Relaxed structures from a DFT study of CHF3 adsorbed on bare Cu2O(111)

They can include metastable forms and reference structures, such as a clean host or a free molecule. Learned potentials proposed many of the starting structures, and made any amorphous part.

A slab (CCu64F3HO32), relaxed in r2SCAN+rVV10 with the first 48 atoms held:
101
Lattice="11.9648 0 0 -5.9824 10.3618 0 0 0 26" pbc="T T F"
O 3.5 1.739 5
O 9.482 1.739 5
O 0.509 6.92 5
O 6.491 6.92 5
Cu -1.04 2.603 5.627
Cu 4.942 2.603 5.627
Cu -4.031 7.784 5.627
Cu 1.951 7.784 5.627
Cu 3.378 0.077 5.687
Cu 9.361 0.077 5.687
Cu 2.124 2.662 5.716
Cu 8.107 2.662 5.716
Cu 0.387 5.258 5.687
Cu 6.369 5.258 5.687
Cu -0.867 7.843 5.716
Cu 5.116 7.843 5.716
O 0.505 3.472 6.111
O 6.487 3.472 6.111
O -2.486 8.653 6.111
O 3.496 8.653 6.111
Cu -2.011 4.684 6.224
Cu 3.971 4.684 6.224
Cu -5.002 9.865 6.224
Cu 0.98 9.865 6.224
O -0.15 0.395 7.472
O 5.833 0.395 7.472
O -3.141 5.576 7.472
O 2.841 5.576 7.472
Cu 0.05 3.676 7.914
Cu 6.032 3.676 7.914
Cu -2.941 8.857 7.914
Cu 3.041 8.857 7.914
Cu 1.334 1.229 8.211
Cu 4.325 1.218 8.158
Cu 7.316 1.229 8.211
Cu 10.307 1.218 8.158
Cu -1.658 6.41 8.211
Cu 1.334 6.399 8.158
Cu 4.325 6.41 8.211
Cu 7.316 6.399 8.158
Cu 2.772 3.872 8.253
Cu 8.754 3.872 8.253
Cu -0.219 9.053 8.253
Cu 5.763 9.053 8.253
O 2.842 2.11 8.836
O 8.824 2.11 8.836
O -0.149 7.291 8.836
O 5.833 7.291 8.836
O -0.257 3.755 9.737
O 5.72 3.758 9.738
O 2.752 8.927 9.741
O -3.233 8.951 9.739
Cu 1.264 4.689 10.284
Cu 7.237 4.694 10.285
Cu -4.735 9.899 10.286
Cu 1.262 9.889 10.295
Cu -0.241 2.027 10.422
Cu 5.736 2.03 10.423
Cu -1.74 4.645 10.386
Cu 4.24 4.635 10.41
Cu -3.207 7.223 10.424
Cu 2.777 7.201 10.437
Cu -1.727 9.818 10.38
Cu 4.249 9.8 10.397
Cu 2.72 1.817 10.662
Cu 8.693 1.82 10.661
Cu -0.146 6.989 10.666
Cu 5.844 7.018 10.665
O 5.732 0.309 11.097
O 11.702 0.308 11.106
O 2.76 5.479 11.115
O 8.742 5.496 11.085
Cu 2.419 4.085 12.376
Cu 8.46 4.115 12.365
Cu 0.049 9.268 12.353
Cu 6.102 9.308 12.386
O 2.638 1.293 12.458
O 8.574 1.335 12.464
O -0.101 6.458 12.462
O 5.893 6.534 12.466
Cu 5.896 4.721 12.829
Cu 1.104 2.184 12.935
Cu 4.128 2.3 12.863
Cu 10.086 2.295 12.899
Cu -0.148 4.657 12.87
Cu 1.406 7.401 12.933
Cu -1.582 7.461 12.901
Cu 4.387 7.528 12.864
Cu -3.306 9.858 12.884
Cu 2.617 9.893 12.863
Cu 7.068 2.259 12.953
Cu 7.422 7.416 12.962
O 2.875 8.243 13.534
O -0.366 3.007 13.561
O 5.591 3.092 13.564
O -3.062 8.218 13.589
F 2.868 5.042 14.819
H 4.429 3.916 15.412
F 4.758 5.892 15.477
C 3.926 4.854 15.651
F 3.469 4.884 16.899

A slab (CCu64F3HO32), relaxed in r2SCAN+rVV10 with the first 48 atoms held:
101
Lattice="11.9648 0 0 -5.9824 10.3618 0 0 0 26" pbc="T T F"
O 3.5 1.739 5
O 9.482 1.739 5
O 0.509 6.92 5
O 6.491 6.92 5
Cu -1.04 2.603 5.627
Cu 4.942 2.603 5.627
Cu -4.031 7.784 5.627
Cu 1.951 7.784 5.627
Cu 3.378 0.077 5.687
Cu 9.361 0.077 5.687
Cu 2.124 2.662 5.716
Cu 8.107 2.662 5.716
Cu 0.387 5.258 5.687
Cu 6.369 5.258 5.687
Cu -0.867 7.843 5.716
Cu 5.116 7.843 5.716
O 0.505 3.472 6.111
O 6.487 3.472 6.111
O -2.486 8.653 6.111
O 3.496 8.653 6.111
Cu -2.011 4.684 6.224
Cu 3.971 4.684 6.224
Cu -5.002 9.865 6.224
Cu 0.98 9.865 6.224
O -0.15 0.395 7.472
O 5.833 0.395 7.472
O -3.141 5.576 7.472
O 2.841 5.576 7.472
Cu 0.05 3.676 7.914
Cu 6.032 3.676 7.914
Cu -2.941 8.857 7.914
Cu 3.041 8.857 7.914
Cu 1.334 1.229 8.211
Cu 4.325 1.218 8.158
Cu 7.316 1.229 8.211
Cu 10.307 1.218 8.158
Cu -1.658 6.41 8.211
Cu 1.334 6.399 8.158
Cu 4.325 6.41 8.211
Cu 7.316 6.399 8.158
Cu 2.772 3.872 8.253
Cu 8.754 3.872 8.253
Cu -0.219 9.053 8.253
Cu 5.763 9.053 8.253
O 2.842 2.11 8.836
O 8.824 2.11 8.836
O -0.149 7.291 8.836
O 5.833 7.291 8.836
O -0.245 3.772 9.736
O 5.754 3.797 9.746
O -3.255 8.931 9.734
O 2.733 8.988 9.739
Cu 1.253 4.721 10.293
Cu -4.747 9.883 10.28
Cu -1.741 9.877 10.257
Cu -0.227 2.055 10.442
Cu 5.726 2.074 10.437
Cu 4.264 4.704 10.357
Cu 7.278 4.653 10.384
Cu -3.214 7.207 10.421
Cu 2.762 7.264 10.432
Cu 1.256 9.89 10.414
Cu 4.229 9.852 10.426
Cu -1.731 4.602 10.46
Cu 2.785 1.763 10.665
Cu 8.741 2.003 10.661
Cu -0.164 7.035 10.67
Cu 5.726 7.081 10.665
O 5.709 0.347 11.081
O 11.723 0.33 11.099
O 2.763 5.527 11.059
O 8.767 5.497 11.139
Cu 2.618 4.081 12.283
O 2.781 1.129 12.444
Cu -0.594 9.359 12.372
O 8.65 1.928 12.498
O -0.091 6.616 12.491
O 5.598 6.738 12.493
Cu 6.153 9.432 12.453
Cu 8.658 0.1 12.752
Cu 10.312 2.658 12.811
Cu 0.05 4.808 12.847
Cu 8.16 4.899 12.829
Cu 1.301 7.79 12.801
Cu 4.174 7.873 12.788
Cu 1.333 2.173 12.913
Cu 4.138 2.283 12.931
Cu 7.023 2.675 12.88
Cu 5.556 4.936 12.884
Cu -3.213 9.699 12.934
Cu -1.688 7.358 13.013
Cu 7.226 7.395 13.037
O 2.712 8.767 13.346
O -0.056 3.136 13.505
O 5.48 3.277 13.609
O -3.2 8.05 13.696
F 8.39 4.744 15.051
H 6.58 3.95 15.486
C 7.279 4.693 15.876
F 6.746 5.914 15.88
F 7.721 4.406 17.09

A slab (CCu64F3HO32), relaxed in r2SCAN+rVV10 with the first 48 atoms held:
101
Lattice="11.9648 0 0 -5.9824 10.3618 0 0 0 26" pbc="T T F"
O 3.5 1.739 5
O 9.482 1.739 5
O 0.509 6.92 5
O 6.491 6.92 5
Cu -1.04 2.603 5.627
Cu 4.942 2.603 5.627
Cu -4.031 7.784 5.627
Cu 1.951 7.784 5.627
Cu 3.378 0.077 5.687
Cu 9.361 0.077 5.687
Cu 2.124 2.662 5.716
Cu 8.107 2.662 5.716
Cu 0.387 5.258 5.687
Cu 6.369 5.258 5.687
Cu -0.867 7.843 5.716
Cu 5.116 7.843 5.716
O 0.505 3.472 6.111
O 6.487 3.472 6.111
O -2.486 8.653 6.111
O 3.496 8.653 6.111
Cu -2.011 4.684 6.224
Cu 3.971 4.684 6.224
Cu -5.002 9.865 6.224
Cu 0.98 9.865 6.224
O -0.15 0.395 7.472
O 5.833 0.395 7.472
O -3.141 5.576 7.472
O 2.841 5.576 7.472
Cu 0.05 3.676 7.914
Cu 6.032 3.676 7.914
Cu -2.941 8.857 7.914
Cu 3.041 8.857 7.914
Cu 1.334 1.229 8.211
Cu 4.325 1.218 8.158
Cu 7.316 1.229 8.211
Cu 10.307 1.218 8.158
Cu -1.658 6.41 8.211
Cu 1.334 6.399 8.158
Cu 4.325 6.41 8.211
Cu 7.316 6.399 8.158
Cu 2.772 3.872 8.253
Cu 8.754 3.872 8.253
Cu -0.219 9.053 8.253
Cu 5.763 9.053 8.253
O 2.842 2.11 8.836
O 8.824 2.11 8.836
O -0.149 7.291 8.836
O 5.833 7.291 8.836
O -0.255 3.757 9.738
O 5.721 3.759 9.738
O 2.752 8.928 9.741
O -3.233 8.952 9.739
Cu 1.265 4.689 10.285
Cu 7.237 4.694 10.286
Cu -4.735 9.9 10.287
Cu 1.261 9.89 10.296
Cu -0.241 2.029 10.422
Cu 5.736 2.031 10.423
Cu -1.739 4.646 10.386
Cu 4.24 4.636 10.411
Cu -3.207 7.225 10.424
Cu 2.777 7.202 10.437
Cu -1.727 9.819 10.38
Cu 4.249 9.801 10.397
Cu 2.72 1.819 10.662
Cu 8.692 1.822 10.661
Cu -0.145 6.99 10.666
Cu 5.845 7.019 10.665
O 5.732 0.311 11.097
O 11.701 0.309 11.106
O 2.761 5.481 11.116
O 8.743 5.497 11.084
Cu 2.417 4.093 12.382
Cu 8.459 4.12 12.368
Cu 0.051 9.273 12.355
Cu 6.104 9.315 12.39
O 2.637 1.3 12.459
O 8.573 1.339 12.465
O -0.1 6.462 12.463
O 5.895 6.539 12.467
Cu 5.897 4.727 12.829
Cu 1.103 2.189 12.937
Cu 4.127 2.308 12.865
Cu 10.085 2.299 12.899
Cu -0.147 4.662 12.872
Cu 1.407 7.405 12.934
Cu -1.581 7.466 12.901
Cu 4.389 7.534 12.863
Cu -3.306 9.865 12.884
Cu 2.617 9.898 12.864
Cu 7.067 2.264 12.954
Cu 7.424 7.422 12.961
O 2.876 8.248 13.534
O -0.367 3.011 13.562
O 5.591 3.098 13.565
O -3.061 8.224 13.588
F 2.88 5.06 14.828
H 4.449 3.943 15.417
F 4.769 5.922 15.474
C 3.943 4.88 15.655
F 3.492 4.911 16.906

A slab (CCu64F3HO32), relaxed in r2SCAN+rVV10 with the first 48 atoms held:
101
Lattice="11.9648 0 0 -5.9824 10.3618 0 0 0 26" pbc="T T F"
O 3.5 1.739 5
O 9.482 1.739 5
O 0.509 6.92 5
O 6.491 6.92 5
Cu -1.04 2.603 5.627
Cu 4.942 2.603 5.627
Cu -4.031 7.784 5.627
Cu 1.951 7.784 5.627
Cu 3.378 0.077 5.687
Cu 9.361 0.077 5.687
Cu 2.124 2.662 5.716
Cu 8.107 2.662 5.716
Cu 0.387 5.258 5.687
Cu 6.369 5.258 5.687
Cu -0.867 7.843 5.716
Cu 5.116 7.843 5.716
O 0.505 3.472 6.111
O 6.487 3.472 6.111
O -2.486 8.653 6.111
O 3.496 8.653 6.111
Cu -2.011 4.684 6.224
Cu 3.971 4.684 6.224
Cu -5.002 9.865 6.224
Cu 0.98 9.865 6.224
O -0.15 0.395 7.472
O 5.833 0.395 7.472
O -3.141 5.576 7.472
O 2.841 5.576 7.472
Cu 0.05 3.676 7.914
Cu 6.032 3.676 7.914
Cu -2.941 8.857 7.914
Cu 3.041 8.857 7.914
Cu 1.334 1.229 8.211
Cu 4.325 1.218 8.158
Cu 7.316 1.229 8.211
Cu 10.307 1.218 8.158
Cu -1.658 6.41 8.211
Cu 1.334 6.399 8.158
Cu 4.325 6.41 8.211
Cu 7.316 6.399 8.158
Cu 2.772 3.872 8.253
Cu 8.754 3.872 8.253
Cu -0.219 9.053 8.253
Cu 5.763 9.053 8.253
O 2.842 2.11 8.836
O 8.824 2.11 8.836
O -0.149 7.291 8.836
O 5.833 7.291 8.836
O -0.261 3.742 9.738
O 5.725 3.768 9.738
O -3.238 8.946 9.738
O 2.754 8.941 9.741
Cu 1.251 4.689 10.278
Cu 7.248 4.703 10.273
Cu -4.738 9.892 10.297
Cu 1.259 9.89 10.301
Cu -0.244 2.016 10.434
Cu 5.737 2.041 10.422
Cu -1.738 4.632 10.401
Cu 4.239 4.65 10.389
Cu -3.212 7.218 10.423
Cu 2.78 7.213 10.425
Cu -1.732 9.817 10.375
Cu 4.253 9.801 10.408
Cu 2.725 1.805 10.663
Cu 8.696 1.834 10.662
Cu -0.137 7.001 10.665
Cu 5.841 7.008 10.666
O 5.726 0.316 11.087
O 11.704 0.299 11.125
O 2.752 5.489 11.092
O 8.75 5.494 11.096
Cu 2.466 4.084 12.346
Cu 8.389 4.138 12.384
Cu 0.029 9.297 12.369
Cu 6.107 9.28 12.39
O 2.632 1.277 12.459
O 8.587 1.363 12.467
O -0.076 6.503 12.466
O 5.87 6.492 12.464
Cu 4.368 7.494 12.838
Cu 2.601 9.914 12.832
Cu 1.122 2.212 12.931
Cu 4.107 2.288 12.903
Cu 10.098 2.348 12.87
Cu -0.099 4.701 12.864
Cu 5.832 4.696 12.884
Cu 1.425 7.441 12.949
Cu 7.409 7.373 12.947
Cu -1.58 7.471 12.903
Cu -3.303 9.841 12.88
Cu 7.061 2.251 12.956
O -0.348 3.05 13.537
O 2.902 8.278 13.55
O 5.584 3.055 13.587
O -3.083 8.192 13.573
F 5.329 10.311 14.725
H 3.935 9.059 15.454
F 5.829 8.444 15.722
C 4.931 9.437 15.691
F 4.969 10.082 16.854
